Relaxed point defects in SiSnGe2 (I-42d)

Each is one defect in a periodic cell, named by the atoms that it adds and removes. Nearby atoms may have rearranged, and its site needn't be the most stable one. Unless it was free, the lattice is the bulk crystal's, which may come from another functional.

One Ge vacancy (Ge23Si12Sn12, charge -4), loosely relaxed in r2SCAN:
47
Lattice="2.9186 -8.7559 -5.7881 2.9186 8.7559 -5.7881 8.7559 -2.9186 5.7881" pbc="T T T"
Si 5.817 -2.908 -8.648
Ge 7.355 -1.583 -7.316
Ge 4.456 1.745 -7.314
Ge 4.445 -4.234 -7.139
Si 8.722 -2.908 -5.809
Sn 5.831 0.009 -5.84
Si 2.94 2.912 -5.799
Si 3.214 -8.449 -5.517
Sn 5.426 -6.158 -5.411
Ge 7.41 -4.468 -4.461
Ge 13.434 -4.281 -4.363
Ge 10.037 -1.458 -4.359
Ge 4.195 -1.456 -4.346
Ge 7.468 1.473 -4.343
Ge 4.184 4.411 -4.334
Sn 5.553 -8.566 -3.28
Si 3.165 -6.101 -3.208
Si 8.711 -5.827 -2.915
Sn 5.851 -2.97 -2.918
Sn 11.71 -2.902 -2.883
Si 2.934 -0.012 -2.866
Si 8.764 0.007 -2.91
Sn 5.789 2.905 -2.847
Ge 7.183 -7.176 -1.557
Ge 4.296 -4.644 -1.531
Ge 10.208 -4.565 -1.458
Ge 7.285 -1.264 -1.461
Ge 7.3 4.584 -1.451
Ge 10.301 -10.479 -1.351
Ge 1.412 -1.185 -1.363
Ge 10.219 1.288 -1.434
Ge 4.272 1.323 -1.328
Sn 8.753 -8.732 -0.072
Si 5.823 -5.835 -0.058
Si 11.67 -5.844 -0.021
Sn 2.96 -2.907 -0.032
Sn 8.757 -2.91 0.009
Si 5.813 -0.009 -0.006
Sn 8.79 2.969 0.041
Ge 10.469 -7.362 1.451
Ge 7.108 -4.423 1.453
Ge 4.563 -1.437 1.511
Ge 10.417 -1.448 1.475
Ge 7.11 1.456 1.458
Sn 8.829 -5.841 2.907
Si 5.887 -2.912 2.897
Sn 8.757 0.014 2.952

One Ge vacancy (Ge23Si12Sn12, charge +2), loosely relaxed in r2SCAN:
47
Lattice="2.9186 -8.7559 -5.7881 2.9186 8.7559 -5.7881 8.7559 -2.9186 5.7881" pbc="T T T"
Si 5.844 -2.981 -8.612
Ge 4.487 1.709 -7.356
Ge 7.317 -1.566 -7.334
Ge 4.37 -4.298 -7.115
Si 8.691 -2.957 -5.839
Sn 5.851 0.034 -5.835
Sn 11.648 -0.049 -5.814
Si 2.987 2.932 -5.83
Si 8.731 2.941 -5.758
Sn 5.853 5.864 -5.732
Sn 5.138 -6.468 -5.235
Ge 7.319 -4.474 -4.408
Ge 9.978 -1.503 -4.352
Ge 4.201 -1.437 -4.401
Ge 13.448 -4.302 -4.338
Ge 7.453 1.468 -4.315
Ge 4.207 4.37 -4.32
Sn 5.878 -8.633 -3.015
Si 3.052 -5.732 -2.999
Si 8.739 -5.831 -2.926
Sn 5.808 -2.891 -2.908
Sn 11.727 -2.878 -2.933
Si 2.968 0.017 -2.899
Si 8.762 0.01 -2.91
Sn 11.658 2.913 -2.893
Sn 5.769 2.882 -2.795
Si 8.782 5.815 -2.844
Ge 10.268 -10.382 -1.474
Ge 10.22 -4.513 -1.536
Ge 1.526 -1.305 -1.513
Ge 7.305 -1.254 -1.491
Ge 7.286 4.567 -1.458
Ge 7.292 -7.066 -1.447
Ge 4.387 -4.518 -1.434
Ge 10.232 1.27 -1.448
Ge 4.247 1.295 -1.275
Si 0.195 0.085 -0.058
Si 11.637 -5.81 -0.036
Sn 8.776 -2.895 -0.015
Si 5.867 0.007 0.006
Sn 8.81 2.971 -0.002
Ge 10.387 -7.286 1.382
Ge 7.121 -4.343 1.421
Ge 10.467 -1.453 1.404
Ge 7.14 1.502 1.429
Ge 4.639 -1.452 1.453
Sn 8.8 0.006 2.856

One Ge vacancy (Ge23Si12Sn12, charge -2), loosely relaxed in r2SCAN:
47
Lattice="2.9186 -8.7559 -5.7881 2.9186 8.7559 -5.7881 8.7559 -2.9186 5.7881" pbc="T T T"
Si 5.82 -2.916 -8.665
Ge 7.331 -1.548 -7.344
Ge 4.439 -4.258 -7.181
Ge 4.414 1.681 -7.224
Si 2.943 -2.976 -5.786
Si 8.756 -2.876 -5.832
Sn 5.828 -0.033 -5.778
Si 3.121 -8.557 -5.64
Sn 5.562 -6.146 -5.477
Ge 7.45 -4.426 -4.495
Ge 13.39 -4.321 -4.39
Ge 4.185 -1.496 -4.312
Ge 10.043 -1.463 -4.348
Ge 7.486 1.47 -4.34
Ge 4.186 4.406 -4.35
Sn 5.505 -8.353 -3.132
Si 3.16 -6.112 -2.93
Si 8.738 -5.803 -2.923
Sn 5.878 -2.98 -2.918
Sn 11.721 -2.926 -2.883
Si 2.933 -0.012 -2.88
Si 8.755 -0.004 -2.903
Sn 5.807 2.916 -2.88
Ge 7.252 -7.106 -1.508
Ge 4.377 -4.6 -1.451
Ge 10.238 -4.593 -1.453
Ge 7.293 -1.289 -1.455
Ge 7.295 4.585 -1.466
Ge 10.257 -10.471 -1.428
Ge 1.409 -1.235 -1.445
Ge 4.316 1.325 -1.393
Ge 10.213 1.279 -1.448
Sn 8.767 -8.777 -0.059
Si 5.866 -5.818 0.005
Sn 2.913 -2.893 -0.042
Sn 8.784 -2.92 0.002
Si 5.804 -0.004 -0.024
Si 11.666 0.007 0.007
Sn 8.766 2.951 0.028
Ge 10.519 -7.454 1.431
Ge 7.084 1.462 1.432
Ge 7.108 -4.356 1.457
Ge 4.446 -1.351 1.455
Ge 10.411 -1.446 1.474
Sn 8.816 -5.875 2.88
Si 5.799 -2.856 2.886
Sn 8.736 0.018 2.926

One Ge vacancy (Ge23Si12Sn12, charge -3, atomic moments summing to 0.6 μB), loosely relaxed in r2SCAN:
47
Lattice="2.9186 -8.7559 -5.7881 2.9186 8.7559 -5.7881 8.7559 -2.9186 5.7881" pbc="T T T"
Si 5.818 -2.906 -8.665
Ge 7.349 -1.585 -7.317
Ge 4.443 1.712 -7.273
Ge 4.447 -4.242 -7.168
Si 8.738 -2.904 -5.81
Sn 5.834 -0.015 -5.81
Si 2.927 2.914 -5.794
Si 3.161 -8.508 -5.601
Sn 5.466 -6.147 -5.436
Ge 7.424 -4.456 -4.474
Ge 13.412 -4.297 -4.382
Ge 10.041 -1.456 -4.359
Ge 4.189 -1.477 -4.33
Ge 7.476 1.475 -4.341
Ge 4.184 4.405 -4.344
Sn 5.547 -8.485 -3.176
Si 3.167 -6.078 -3.07
Si 8.72 -5.817 -2.916
Sn 5.868 -2.97 -2.918
Sn 11.715 -2.91 -2.888
Si 2.934 -0.009 -2.874
Si 8.76 0.004 -2.908
Sn 5.793 2.91 -2.856
Ge 7.23 -7.151 -1.521
Ge 4.345 -4.612 -1.483
Ge 10.22 -4.574 -1.459
Ge 7.288 -1.271 -1.457
Ge 7.301 4.581 -1.453
Ge 10.274 -10.475 -1.401
Ge 1.415 -1.221 -1.412
Ge 4.286 1.327 -1.353
Ge 10.219 1.285 -1.443
Sn 8.773 -8.754 -0.062
Si 11.684 -5.865 -0.02
Si 5.849 -5.831 -0.029
Sn 2.937 -2.9 -0.034
Sn 8.767 -2.916 0.007
Si 5.804 -0.004 -0.015
Sn 8.779 2.956 0.039
Ge 10.492 -7.393 1.44
Ge 7.091 1.46 1.444
Ge 7.104 -4.391 1.456
Ge 4.507 -1.399 1.483
Ge 10.411 -1.445 1.475
Sn 8.82 -5.857 2.886
Si 5.839 -2.887 2.888
Sn 8.742 0.022 2.939

One Ge vacancy (Ge23Si12Sn12, charge +1, atomic moments summing to 0.5 μB), relaxed in r2SCAN:
47
Lattice="2.9186 -8.7559 -5.7881 2.9186 8.7559 -5.7881 8.7559 -2.9186 5.7881" pbc="T T T"
Si 5.845 -2.978 -8.608
Ge 4.503 1.711 -7.361
Ge 7.334 -1.564 -7.334
Ge 4.379 -4.315 -7.098
Si 8.709 -2.938 -5.821
Sn 5.86 0.032 -5.831
Si 2.99 2.933 -5.838
Si 8.73 2.945 -5.767
Sn 5.069 -6.53 -5.194
Ge 7.317 -4.502 -4.472
Ge 10 -1.474 -4.361
Ge 4.215 -1.436 -4.382
Ge 13.434 -4.313 -4.346
Ge 7.451 1.474 -4.308
Ge 4.206 4.372 -4.322
Sn 5.891 -8.62 -3.022
Si 3.076 -5.725 -3.016
Si 8.744 -5.8 -2.928
Sn 5.859 -2.904 -2.932
Sn 11.732 -2.873 -2.932
Si 2.958 0.013 -2.891
Si 8.766 0.018 -2.905
Sn 11.653 2.911 -2.897
Si 8.763 5.81 -2.864
Sn 5.75 2.885 -2.784
Ge 10.251 -10.416 -1.483
Ge 7.298 -7.058 -1.452
Ge 10.235 -4.514 -1.524
Ge 1.481 -1.299 -1.514
Ge 7.309 -1.255 -1.488
Ge 4.404 -4.505 -1.445
Ge 10.231 1.267 -1.447
Ge 7.281 4.561 -1.45
Ge 4.224 1.29 -1.256
Sn 8.749 -8.789 -0.039
Si 11.654 -5.806 -0.021
Sn 2.919 -2.889 0.027
Sn 8.78 -2.892 -0.009
Si 5.858 0.007 0.007
Si 0.187 0.115 -0.043
Sn 8.809 2.965 0.009
Ge 10.389 -7.276 1.388
Ge 7.12 -4.353 1.42
Ge 4.621 -1.463 1.44
Ge 10.472 -1.452 1.41
Ge 7.132 1.499 1.439
Sn 8.793 -0.001 2.868

One Ge vacancy (Ge23Si12Sn12, charge -1, atomic moments summing to 0.5 μB), loosely relaxed in r2SCAN:
47
Lattice="2.9186 -8.7559 -5.7881 2.9186 8.7559 -5.7881 8.7559 -2.9186 5.7881" pbc="T T T"
Si 5.818 -2.961 -8.645
Ge 7.315 -1.547 -7.366
Ge 4.435 1.673 -7.284
Ge 4.413 -4.282 -7.138
Si 8.764 -2.858 -5.854
Si 2.928 -2.936 -5.787
Sn 5.833 -0.015 -5.801
Si 3.111 -8.633 -5.563
Sn 5.639 -6.087 -5.418
Ge 7.478 -4.373 -4.454
Ge 13.358 -4.395 -4.372
Ge 10.044 -1.449 -4.367
Ge 4.182 4.379 -4.351
Ge 4.192 -1.473 -4.32
Ge 7.475 1.467 -4.34
Sn 5.564 -8.419 -3.223
Si 3.115 -5.97 -2.99
Si 8.745 -5.797 -2.913
Sn 5.878 -2.938 -2.907
Sn 11.713 -2.926 -2.915
Si 2.924 -0.006 -2.868
Si 8.757 -0.001 -2.913
Sn 5.797 2.912 -2.865
Ge 7.226 -7.109 -1.542
Ge 4.381 -4.573 -1.463
Ge 10.232 -4.563 -1.461
Ge 7.307 -1.274 -1.453
Ge 10.212 1.268 -1.456
Ge 7.297 4.57 -1.459
Ge 10.281 -10.486 -1.385
Ge 1.411 -1.245 -1.434
Ge 4.315 1.302 -1.367
Sn 8.758 -8.767 -0.08
Si 5.845 -5.826 -0.006
Sn 2.902 -2.901 -0.028
Sn 8.778 -2.914 0.011
Si 5.819 -0.014 -0.005
Si 11.682 -0.004 -0.022
Sn 8.747 2.912 0.028
Ge 10.457 -7.378 1.402
Ge 7.1 -4.362 1.444
Ge 4.496 -1.409 1.448
Ge 10.426 -1.447 1.464
Ge 7.084 1.446 1.463
Sn 8.784 -5.853 2.896
Si 5.826 -2.884 2.918
Sn 8.747 -0.011 2.942

One Si vacancy (Ge24Si11Sn12, charge -4), loosely relaxed in r2SCAN:
47
Lattice="2.9186 -8.7559 -5.7881 2.9186 8.7559 -5.7881 8.7559 -2.9186 5.7881" pbc="T T T"
Si 5.776 -2.878 -8.733
Ge 7.321 -1.67 -7.285
Ge 4.37 1.657 -7.264
Ge 4.408 -4.225 -7.236
Si 2.935 -2.948 -5.796
Si 8.773 -2.915 -5.802
Sn 5.857 -0.01 -5.832
Sn 5.747 -5.938 -5.692
Ge 3.847 -7.588 -4.606
Ge 13.63 -4.125 -4.561
Ge 7.489 -4.405 -4.371
Ge 4.196 -1.449 -4.35
Ge 10.053 -1.445 -4.34
Ge 7.484 1.467 -4.342
Ge 4.183 4.405 -4.346
Sn 5.75 -8.689 -3.019
Si 2.969 -5.91 -2.979
Sn 11.755 -2.979 -2.984
Si 8.755 -5.845 -2.89
Sn 5.84 -2.941 -2.899
Si 2.88 -0.076 -2.853
Si 8.772 0.01 -2.894
Sn 5.826 2.935 -2.878
Ge 7.265 -7.13 -1.462
Ge 4.333 -4.59 -1.45
Ge 10.248 -4.561 -1.459
Ge 7.305 -1.271 -1.437
Ge 4.354 1.261 -1.442
Ge 10.218 1.305 -1.426
Ge 7.347 4.566 -1.437
Ge 10.424 -10.68 -1.186
Ge 1.245 -0.982 -1.215
Sn 8.815 -8.805 -0.085
Sn 2.851 -2.849 -0.101
Si 5.844 -5.817 -0.007
Sn 8.773 -2.931 0.023
Si 5.825 -0.004 0.006
Si 11.669 -0.012 0.005
Sn 8.85 2.99 0.117
Ge 4.54 -1.488 1.441
Ge 10.382 -7.299 1.467
Ge 7.091 -4.372 1.501
Ge 10.413 -1.46 1.494
Ge 7.129 1.446 1.467
Si 5.891 -2.829 2.941
Sn 8.835 -5.75 2.98
Sn 8.687 -0.085 2.997

One Si vacancy (Ge24Si11Sn12, charge -3, atomic moments summing to 0.6 μB), loosely relaxed in r2SCAN:
47
Lattice="2.9186 -8.7559 -5.7881 2.9186 8.7559 -5.7881 8.7559 -2.9186 5.7881" pbc="T T T"
Si 5.774 -2.872 -8.718
Ge 7.321 -1.671 -7.275
Ge 4.375 1.658 -7.259
Ge 4.416 -4.225 -7.229
Si 2.927 -2.953 -5.798
Si 8.777 -2.918 -5.796
Sn 5.85 -0.013 -5.819
Sn 5.752 -5.932 -5.669
Ge 3.883 -7.565 -4.568
Ge 13.603 -4.116 -4.547
Ge 7.496 -4.405 -4.366
Ge 4.191 -1.467 -4.348
Ge 10.058 -1.459 -4.329
Ge 7.474 1.466 -4.331
Ge 4.17 4.413 -4.345
Sn 5.759 -8.682 -2.98
Sn 11.749 -2.989 -2.96
Si 2.98 -5.902 -2.946
Si 8.757 -5.854 -2.883
Sn 5.846 -2.937 -2.895
Si 2.886 -0.048 -2.88
Si 8.774 0.012 -2.894
Sn 5.821 2.943 -2.871
Ge 7.289 -7.148 -1.45
Ge 4.346 -4.574 -1.444
Ge 10.235 -4.564 -1.449
Ge 7.308 -1.267 -1.438
Ge 4.34 1.278 -1.44
Ge 10.205 1.319 -1.429
Ge 7.342 4.56 -1.433
Ge 1.243 -1.008 -1.315
Sn 2.837 -2.832 -0.065
Sn 8.844 -8.836 -0.048
Si 5.839 -5.838 0
Sn 8.771 -2.927 0.029
Si 5.817 -0.002 -0.001
Si 11.671 0.006 -0.016
Sn 8.842 2.992 0.137
Ge 4.533 -1.462 1.449
Ge 10.41 -7.318 1.467
Ge 7.089 -4.391 1.474
Ge 10.42 -1.436 1.471
Ge 7.113 1.449 1.451
Sn 8.813 -5.78 2.938
Si 5.873 -2.874 2.914
Sn 8.704 -0.06 2.972
Ge 7.51 -1.92 4.502

One Sn vacancy (Ge24Si12Sn11, charge -4), loosely relaxed in r2SCAN:
47
Lattice="2.9186 -8.7559 -5.7881 2.9186 8.7559 -5.7881 8.7559 -2.9186 5.7881" pbc="T T T"
Si 5.834 -0.013 -11.56
Si 5.936 -2.858 -8.598
Sn 8.648 -0.082 -8.554
Si 5.764 2.888 -8.624
Ge 4.39 -4.16 -7.231
Ge 7.034 -1.429 -6.858
Ge 4.68 1.468 -6.901
Si 2.975 2.885 -5.861
Sn 5.847 -5.854 -5.779
Si 8.726 -2.893 -5.843
Si 2.98 -2.847 -5.755
Si 8.679 2.86 -5.775
Sn 5.826 5.811 -5.784
Sn 11.651 0.005 -5.746
Ge 4.438 -1.166 -4.673
Ge 7.227 1.136 -4.718
Ge 4.174 -7.295 -4.293
Ge 7.501 -4.355 -4.337
Ge 13.333 -4.376 -4.265
Ge 10.027 -1.518 -4.286
Ge 4.145 4.362 -4.308
Sn 5.916 2.816 -3.057
Sn 5.756 -2.84 -3.022
Si 2.97 -0.067 -2.993
Si 8.697 0.055 -3.002
Si 8.755 -5.839 -2.899
Sn 11.666 2.904 -2.893
Si 8.738 5.823 -2.906
Sn 11.792 -2.807 -2.762
Ge 7.271 -7.104 -1.451
Ge 4.399 -4.556 -1.495
Ge 10.255 -4.564 -1.465
Ge 1.473 -1.251 -1.462
Ge 7.294 -1.279 -1.505
Ge 10.194 1.219 -1.459
Ge 4.373 1.274 -1.506
Ge 7.262 4.521 -1.475
Ge 10.196 -10.41 -1.43
Sn 8.754 -2.918 -0.02
Si 5.821 -0.013 -0.042
Sn 8.793 2.931 -0.006
Ge 10.451 -7.277 1.439
Ge 7.078 -4.402 1.423
Ge 10.431 -1.449 1.431
Ge 7.099 1.454 1.431
Ge 4.53 -1.429 1.472
Sn 8.766 -0.003 2.896

One Sn vacancy (Ge24Si12Sn11, charge -3, atomic moments summing to 0.6 μB), loosely relaxed in r2SCAN:
47
Lattice="2.9186 -8.7559 -5.7881 2.9186 8.7559 -5.7881 8.7559 -2.9186 5.7881" pbc="T T T"
Si 5.834 -0.009 -11.561
Si 5.919 -2.865 -8.604
Sn 8.666 -0.078 -8.567
Si 5.812 2.887 -8.627
Ge 4.386 -4.164 -7.233
Ge 4.591 1.502 -6.99
Ge 7.041 -1.431 -6.907
Sn 5.855 -5.848 -5.793
Si 8.721 -2.891 -5.824
Sn 11.653 0.002 -5.754
Si 2.961 2.887 -5.794
Si 8.696 2.867 -5.768
Sn 5.832 5.809 -5.782
Si 2.987 -2.864 -5.735
Ge 4.429 -1.15 -4.69
Ge 7.226 1.161 -4.727
Ge 4.196 -7.3 -4.311
Ge 7.492 -4.352 -4.339
Ge 13.335 -4.386 -4.285
Ge 10.018 -1.495 -4.297
Ge 4.172 4.368 -4.291
Sn 5.763 -2.82 -3.027
Si 2.973 -0.077 -2.976
Si 8.694 0.056 -2.984
Sn 5.922 2.818 -3.033
Si 8.753 -5.84 -2.899
Sn 11.676 2.914 -2.886
Si 8.739 5.823 -2.899
Sn 11.757 -2.862 -2.783
Ge 7.273 -7.101 -1.453
Ge 4.419 -4.539 -1.494
Ge 7.296 -1.277 -1.499
Ge 10.217 1.22 -1.471
Ge 4.376 1.269 -1.504
Ge 7.262 4.526 -1.473
Ge 10.199 -10.412 -1.432
Ge 10.24 -4.587 -1.446
Ge 1.477 -1.253 -1.45
Sn 8.756 -2.922 -0.014
Si 5.819 -0.016 -0.035
Sn 8.788 2.921 -0.002
Ge 10.432 -7.289 1.449
Ge 7.084 -4.397 1.429
Ge 7.096 1.452 1.43
Ge 10.417 -1.464 1.454
Ge 4.536 -1.44 1.47
Sn 8.757 0.003 2.901

One interstitial Ge atom (Ge25Si12Sn12, charge +2), loosely relaxed in r2SCAN:
49
Lattice="2.9186 -8.7559 -5.7881 2.9186 8.7559 -5.7881 8.7559 -2.9186 5.7881" pbc="T T T"
Si 5.843 -2.918 -8.714
Si 5.727 2.86 -8.649
Ge 4.396 -4.228 -7.278
Ge 7.302 -1.67 -7.264
Ge 4.307 1.571 -7.177
Sn 5.965 -5.99 -5.923
Si 8.736 -2.938 -5.816
Sn 5.865 -0.039 -5.802
Sn 11.626 -0.047 -5.84
Sn 5.795 5.853 -5.762
Ge 4.151 -7.339 -4.351
Ge 13.31 -4.396 -4.358
Ge 9.992 -1.481 -4.357
Ge 7.491 1.446 -4.363
Ge 4.374 -4.411 -4.313
Ge 7.471 -4.39 -4.349
Ge 4.17 -1.455 -4.347
Ge 4.16 4.349 -4.34
Sn 5.839 -8.754 -2.899
Si 8.731 -5.845 -2.914
Sn 11.659 -2.931 -2.939
Si 2.902 -0.025 -2.891
Si 8.78 0.011 -2.928
Sn 5.864 2.925 -2.942
Sn 11.62 2.951 -2.871
Si 8.717 5.831 -2.907
Sn 5.932 -2.807 -2.745
Ge 4.518 1.138 -1.555
Ge 10.184 -10.435 -1.463
Ge 7.293 -7.104 -1.465
Ge 10.179 -4.551 -1.497
Ge 4.322 -4.584 -1.39
Ge 1.442 -1.27 -1.44
Ge 10.211 1.247 -1.447
Ge 7.285 4.548 -1.445
Ge 7.442 -1.204 -1.339
Si 11.627 -5.836 -0.057
Si 5.843 -5.864 -0.022
Si 5.88 -0.023 0.027
Si 11.643 -0.019 0.008
Sn 8.751 2.901 -0.017
Si 11.632 5.817 -0.034
Sn 8.797 -2.961 0.058
Ge 10.274 -7.295 1.435
Ge 7.058 -4.377 1.443
Ge 4.556 -1.46 1.44
Ge 10.406 -1.461 1.488
Ge 7.105 1.479 1.456
Sn 8.719 -0.026 2.896

One interstitial Ge atom (Ge25Si12Sn12, charge -2), loosely relaxed in r2SCAN:
49
Lattice="2.9186 -8.7559 -5.7881 2.9186 8.7559 -5.7881 8.7559 -2.9186 5.7881" pbc="T T T"
Ge 5.119 -0.545 -9.103
Si 5.791 -2.862 -8.705
Sn 8.787 -0.085 -8.712
Si 5.799 2.841 -8.697
Ge 4.381 -4.178 -7.258
Ge 7.385 -1.773 -7.237
Ge 4.233 1.749 -7.19
Sn 5.793 -0.06 -6.016
Sn 5.867 -5.857 -5.841
Si 8.824 -3.007 -5.805
Sn 11.692 -0.042 -5.781
Si 8.741 2.853 -5.81
Sn 5.823 5.79 -5.83
Ge 4.204 -7.351 -4.372
Ge 7.513 -4.43 -4.372
Ge 4.236 -1.48 -4.434
Ge 10.008 -1.507 -4.386
Ge 7.463 1.319 -4.443
Ge 4.203 4.36 -4.262
Si 8.718 -0.103 -3.004
Si 3.039 -0.01 -3.001
Sn 5.903 2.812 -2.987
Si 8.719 -5.904 -2.898
Sn 5.822 -2.984 -2.94
Si 8.747 5.789 -2.903
Sn 11.471 -2.888 -2.777
Sn 11.679 2.885 -2.834
Ge 4.358 -4.637 -1.462
Ge 7.289 -1.333 -1.484
Ge 1.556 -1.203 -1.531
Ge 10.093 1.203 -1.498
Ge 4.429 1.251 -1.482
Ge 7.263 4.517 -1.503
Ge 10.202 -10.463 -1.433
Ge 7.279 -7.173 -1.447
Ge 10.125 -4.63 -1.393
Si 11.657 -5.875 -0.018
Sn 8.709 -2.955 0.044
Si 5.839 -0.057 -0.039
Si 11.608 0.103 0.03
Sn 8.615 2.87 -0.041
Si 11.651 5.767 -0.006
Ge 11.073 3.444 0.421
Ge 4.586 -1.527 1.406
Ge 10.431 -1.473 1.431
Ge 10.409 -7.326 1.46
Ge 7.082 -4.452 1.477
Ge 7.076 1.377 1.47
Sn 8.767 -0.053 2.915

One interstitial Ge atom (Ge25Si12Sn12, charge -4), loosely relaxed in r2SCAN:
49
Lattice="2.9186 -8.7559 -5.7881 2.9186 8.7559 -5.7881 8.7559 -2.9186 5.7881" pbc="T T T"
Si 5.9 -2.987 -8.711
Ge 4.451 -4.264 -7.273
Ge 7.359 -1.701 -7.257
Ge 4.455 1.619 -7.297
Sn 5.913 -5.913 -5.908
Si 3.03 -2.963 -5.856
Si 2.986 2.84 -5.855
Si 8.772 -3.019 -5.816
Sn 5.866 -0.052 -5.804
Si 8.74 2.918 -5.784
Si 2.944 8.684 -5.812
Sn 11.674 -0.118 -5.733
Ge 9.174 -6.483 -4.991
Ge 4.262 -7.329 -4.404
Ge 4.258 4.35 -4.405
Ge 7.472 -4.452 -4.334
Ge 13.366 -4.456 -4.336
Ge 4.148 -1.465 -4.337
Ge 9.991 -1.548 -4.316
Ge 7.497 1.442 -4.341
Si 2.996 -5.873 -2.957
Sn 5.837 -2.915 -3.022
Si 2.896 0.012 -3.004
Sn 5.907 -8.771 -2.916
Sn 11.693 -2.989 -2.896
Si 8.781 -0.039 -2.919
Sn 5.835 2.873 -2.874
Si 8.798 -5.908 -2.757
Sn 10.844 -8.014 -2.318
Ge 10.271 -10.466 -1.454
Ge 4.424 -4.564 -1.491
Ge 1.496 -1.285 -1.505
Ge 7.304 -1.344 -1.517
Ge 4.42 1.093 -1.498
Ge 10.312 1.234 -1.528
Ge 7.402 4.508 -1.454
Ge 10.234 -4.588 -1.38
Ge 7.298 -7.14 -1.34
Sn 2.996 -2.884 -0.024
Sn 8.871 -2.845 0.021
Si 6.045 -0.014 0.026
Sn 8.828 2.743 0.052
Ge 8.366 0.225 1.013
Ge 10.494 -7.336 1.372
Ge 7.165 -4.361 1.395
Ge 4.699 -1.43 1.433
Ge 10.4 -1.288 1.571
Sn 8.828 -5.882 2.8
Si 5.883 -2.945 2.861

One interstitial Ge atom (Ge25Si12Sn12, charge +1, atomic moments summing to 0.5 μB), loosely relaxed in r2SCAN:
49
Lattice="2.9186 -8.7559 -5.7881 2.9186 8.7559 -5.7881 8.7559 -2.9186 5.7881" pbc="T T T"
Si 5.844 -2.917 -8.702
Sn 8.737 -0.001 -8.69
Si 5.746 2.895 -8.687
Ge 4.395 -4.219 -7.261
Ge 7.296 -1.671 -7.239
Ge 4.326 1.592 -7.192
Sn 5.985 -5.97 -5.914
Si 8.765 -2.934 -5.819
Sn 5.838 -0.037 -5.789
Sn 11.599 -0.024 -5.835
Si 8.762 2.891 -5.805
Sn 5.797 5.851 -5.771
Ge 4.151 -7.317 -4.362
Ge 4.372 -4.362 -4.361
Ge 7.517 -4.396 -4.354
Ge 10.002 -1.474 -4.355
Ge 7.495 1.435 -4.36
Ge 13.317 -4.384 -4.346
Ge 4.161 -1.466 -4.33
Ge 4.157 4.349 -4.337
Si 8.745 -5.867 -2.924
Sn 11.659 -2.926 -2.924
Si 2.894 -0.032 -2.89
Si 8.782 0.009 -2.92
Sn 5.861 2.914 -2.941
Sn 11.607 2.933 -2.865
Si 8.723 5.832 -2.916
Sn 5.949 -2.851 -2.767
Ge 10.168 -10.422 -1.454
Ge 7.278 -7.101 -1.483
Ge 10.174 -4.56 -1.51
Ge 4.51 1.132 -1.548
Ge 7.294 4.549 -1.459
Ge 4.32 -4.594 -1.399
Ge 1.426 -1.271 -1.441
Ge 7.429 -1.225 -1.353
Ge 10.203 1.242 -1.42
Si 11.598 -5.829 -0.059
Si 5.878 -0.029 0.02
Si 11.647 -0.036 0.014
Sn 8.748 2.91 0.001
Si 11.628 5.831 -0.034
Sn 8.805 -2.968 0.052
Ge 10.263 -7.297 1.438
Ge 7.072 -4.382 1.447
Ge 4.55 -1.457 1.444
Ge 10.411 -1.47 1.497
Ge 7.112 1.462 1.462
Sn 8.731 -0.031 2.902

One interstitial Ge atom (Ge25Si12Sn12, charge -1, atomic moments summing to 0.5 μB), loosely relaxed in r2SCAN:
49
Lattice="2.9186 -8.7559 -5.7881 2.9186 8.7559 -5.7881 8.7559 -2.9186 5.7881" pbc="T T T"
Ge 5.18 -0.565 -9.163
Si 5.848 -2.917 -8.692
Sn 8.786 -0.075 -8.703
Si 5.801 2.855 -8.691
Ge 4.368 -4.184 -7.259
Ge 7.358 -1.735 -7.218
Ge 4.247 1.703 -7.21
Sn 5.81 -0.026 -5.933
Sn 5.849 -5.85 -5.832
Si 8.79 -3.002 -5.793
Sn 11.684 -0.053 -5.781
Si 8.745 2.859 -5.808
Sn 5.836 5.782 -5.819
Ge 4.206 -7.338 -4.352
Ge 7.497 -4.432 -4.356
Ge 4.226 -1.482 -4.416
Ge 9.988 -1.503 -4.383
Ge 7.471 1.361 -4.405
Ge 4.21 4.328 -4.305
Si 8.711 -0.094 -2.981
Si 3.004 -0.004 -2.993
Si 8.718 -5.901 -2.892
Sn 5.819 -2.977 -2.932
Sn 5.881 2.82 -2.941
Sn 11.663 2.868 -2.87
Si 8.746 5.784 -2.909
Sn 11.496 -2.9 -2.833
Ge 10.201 -10.459 -1.451
Ge 4.366 -4.634 -1.462
Ge 1.548 -1.257 -1.546
Ge 7.275 -1.326 -1.477
Ge 4.397 1.24 -1.466
Ge 10.093 1.208 -1.496
Ge 7.259 4.53 -1.49
Ge 7.285 -7.173 -1.439
Ge 10.144 -4.623 -1.412
Si 11.656 -5.869 -0.018
Sn 8.717 -2.951 0.022
Si 5.827 -0.054 -0.031
Si 11.608 0.067 0.003
Sn 8.625 2.876 -0.031
Ge 11.102 3.44 0.433
Ge 10.407 -7.334 1.448
Ge 4.581 -1.525 1.418
Ge 10.413 -1.472 1.424
Ge 7.086 -4.44 1.458
Ge 7.066 1.389 1.467
Sn 8.756 -0.044 2.899
Si 8.786 -2.963 5.723
